Relaxed point defects in MgSnAs2 (I-42d)

Each is one defect in a periodic cell, named by the atoms that it adds and removes. Nearby atoms may have rearranged, and its site needn't be the most stable one. Unless it was free, the lattice is the bulk crystal's, which may come from another functional.

One interstitial H atom (As16HMg8Sn8), relaxed in r2SCAN with the lattice free:
33
Lattice="6.1253 6.1082 0.0699 6.1224 -6.1055 -0.069 0.0036 18.1835 -11.8108" pbc="T T T"
Sn 3.131 15.123 -11.824
Mg 6.191 18.153 -11.802
H 10.611 17.652 -11.238
As 7.652 13.589 -10.319
As 4.615 16.682 -10.316
As 7.667 19.756 -10.298
As 10.453 16.563 -10.167
Mg 6.28 9.136 -8.923
Sn 9.244 12.113 -8.862
Mg 6.183 15.21 -8.825
Sn 3.047 12.272 -8.7
As 4.618 7.623 -7.499
As 7.7 10.644 -7.34
As 1.499 10.66 -7.335
As 4.65 13.794 -7.244
Mg 3.069 9.088 -5.95
Sn 6.113 6.104 -5.927
Mg 9.218 9.158 -5.805
Sn 6.157 12.176 -5.844
As 4.606 4.593 -4.396
As 1.57 7.58 -4.417
As 7.651 7.59 -4.403
As 4.603 10.591 -4.446
Sn 6.14 2.982 -2.995
Mg 9.216 6.008 -3.012
Mg 3.068 6.077 -2.878
Sn 6.127 9.115 -2.907
As 4.646 1.367 -1.573
As 7.636 -1.589 -1.529
As 7.704 4.491 -1.491
As 10.746 1.477 -1.438
Mg 0.235 0.021 -0.088
Sn 3.059 2.893 -0.082
